Relaxed surfaces of WSi2 (I4/mmm)

Miller indices refer to the conventional cell with roughly a = 3.2 Å, c = 7.8 Å. A slab's termination, or an adsorbate's site, needn't be the most stable one. Unless it was free, the lattice is the bulk crystal's, which may come from another functional.

A (110) slab with O added as an adsorbate (OSi24W12), relaxed in r2SCAN with the first 18 atoms held:
37
Lattice="-6.7442 3.9255 0 -0.0552 -7.851 0 0 0 21.5531" pbc="T T F"
Si -4.575 -2.593 6.071
Si -0.06 -2.593 6.071
Si -6.739 -1.333 6.071
Si -2.224 -1.333 6.071
Si -2.29 1.333 6.071
Si -4.454 2.593 6.071
W -2.285 -3.926 6.247
W -4.515 0 6.247
W 0 0 6.247
Si -1.164 -4.578 8.379
Si -3.406 -3.273 8.379
W -5.657 -1.963 8.407
W -1.142 -1.963 8.407
Si -3.394 -0.652 8.379
Si -5.635 0.652 8.379
Si -1.121 0.652 8.379
W -3.372 1.963 8.407
Si -5.623 3.273 8.379
W -6.79 -3.91 10.615
W -4.521 -0.011 10.642
Si -2.301 -6.541 10.656
Si -4.551 -5.232 10.656
W -2.275 -3.909 10.698
Si -4.533 -2.611 10.68
Si -6.776 -1.305 10.68
Si -2.257 -1.296 10.684
Si -6.757 1.323 10.684
W -5.683 -2.008 12.835
W -1.125 -1.933 12.828
W -3.42 1.881 12.769
Si -1.121 0.6 12.938
Si -5.669 3.247 12.938
Si -3.452 -0.674 12.982
Si -5.625 0.591 12.982
Si -1.254 -4.707 13.065
Si -3.474 -3.415 13.065
O -1.967 -3.38 14.114

A (110) slab with O added as an adsorbate (OSi24W12), relaxed in r2SCAN with the first 18 atoms held:
37
Lattice="-6.7442 3.9255 0 -0.0552 -7.851 0 0 0 21.5531" pbc="T T F"
Si -4.575 -2.593 6.071
Si -0.06 -2.593 6.071
Si -6.739 -1.333 6.071
Si -2.224 -1.333 6.071
Si -2.29 1.333 6.071
Si -4.454 2.593 6.071
W -2.285 -3.926 6.247
W -4.515 0 6.247
W 0 0 6.247
Si -1.164 -4.578 8.379
Si -3.406 -3.273 8.379
W -5.657 -1.963 8.407
W -1.142 -1.963 8.407
Si -3.394 -0.652 8.379
Si -5.635 0.652 8.379
Si -1.121 0.652 8.379
W -3.372 1.963 8.407
Si -5.623 3.273 8.379
W -6.787 -3.904 10.66
W -2.285 -3.926 10.675
Si -4.547 -2.609 10.67
Si -0.022 -2.612 10.665
Si -6.767 -1.317 10.67
Si -2.261 -1.309 10.665
W -4.527 -0.021 10.66
Si -2.254 1.309 10.665
Si -4.492 2.612 10.665
W -1.138 -1.956 12.794
W -3.376 1.956 12.794
Si -1.21 -4.551 12.963
Si -3.359 -3.3 12.963
Si -3.375 -0.597 12.955
Si -1.14 0.597 12.955
Si -5.597 0.696 12.955
Si -5.662 3.23 12.955
W -5.657 -1.963 13.275
O -5.657 -1.963 14.992

A (110) slab with O added as an adsorbate (OSi24W12), relaxed in r2SCAN with the first 18 atoms held:
37
Lattice="-6.7442 3.9255 0 -0.0552 -7.851 0 0 0 21.5531" pbc="T T F"
Si -4.575 -2.593 6.071
Si -0.06 -2.593 6.071
Si -6.739 -1.333 6.071
Si -2.224 -1.333 6.071
Si -2.29 1.333 6.071
Si -4.454 2.593 6.071
W -2.285 -3.926 6.247
W -4.515 0 6.247
W 0 0 6.247
Si -1.164 -4.578 8.379
Si -3.406 -3.273 8.379
W -5.657 -1.963 8.407
W -1.142 -1.963 8.407
Si -3.394 -0.652 8.379
Si -5.635 0.652 8.379
Si -1.121 0.652 8.379
W -3.372 1.963 8.407
Si -5.623 3.273 8.379
Si -4.537 -5.239 10.648
W -2.284 -3.917 10.617
W -4.516 -0.006 10.649
Si -2.295 -6.533 10.679
W -6.787 -3.903 10.689
Si -4.53 -2.605 10.668
Si -6.778 -1.314 10.699
Si -2.25 -1.292 10.667
Si -6.759 1.318 10.661
W -3.418 -5.884 12.797
W -1.149 -1.963 12.799
Si -1.283 -4.486 12.93
Si -3.382 -3.236 12.885
W -5.648 -1.963 12.909
Si -5.647 3.084 12.9
Si -3.438 -0.654 12.987
Si -5.607 0.608 12.973
Si -1.244 0.528 13.191
O -0.177 -6.563 14.233

A (110) slab with O added as an adsorbate (OSi24W12), relaxed in HSE06+D4 with the first 18 atoms held:
37
Lattice="-6.7442 3.9255 0 -0.0552 -7.851 0 0 0 21.5531" pbc="T T F"
Si -4.575 -2.593 6.071
Si -0.06 -2.593 6.071
Si -6.739 -1.333 6.071
Si -2.224 -1.333 6.071
Si -2.29 1.333 6.071
Si -4.454 2.593 6.071
W -2.285 -3.926 6.247
W -4.515 0 6.247
W 0 0 6.247
Si -1.164 -4.578 8.379
Si -3.406 -3.273 8.379
W -5.657 -1.963 8.407
W -1.142 -1.963 8.407
Si -3.394 -0.652 8.379
Si -5.635 0.652 8.379
Si -1.121 0.652 8.379
W -3.372 1.963 8.407
Si -5.623 3.273 8.379
W -6.791 -3.911 10.58
Si -4.536 -2.612 10.646
Si -6.775 -1.309 10.646
W -4.524 -0.016 10.611
Si -2.251 1.304 10.624
Si -4.498 2.612 10.624
W -2.276 -3.911 10.667
Si -2.258 -1.302 10.652
Si -6.761 1.32 10.652
W -3.43 1.863 12.723
W -5.69 -2.02 12.791
W -1.126 -1.935 12.785
Si -3.464 -0.692 12.922
Si -5.635 0.571 12.922
Si -1.123 0.593 12.87
Si -5.674 3.242 12.87
Si -1.262 -4.716 12.985
Si -3.477 -3.427 12.985
O -1.976 -3.395 14.031
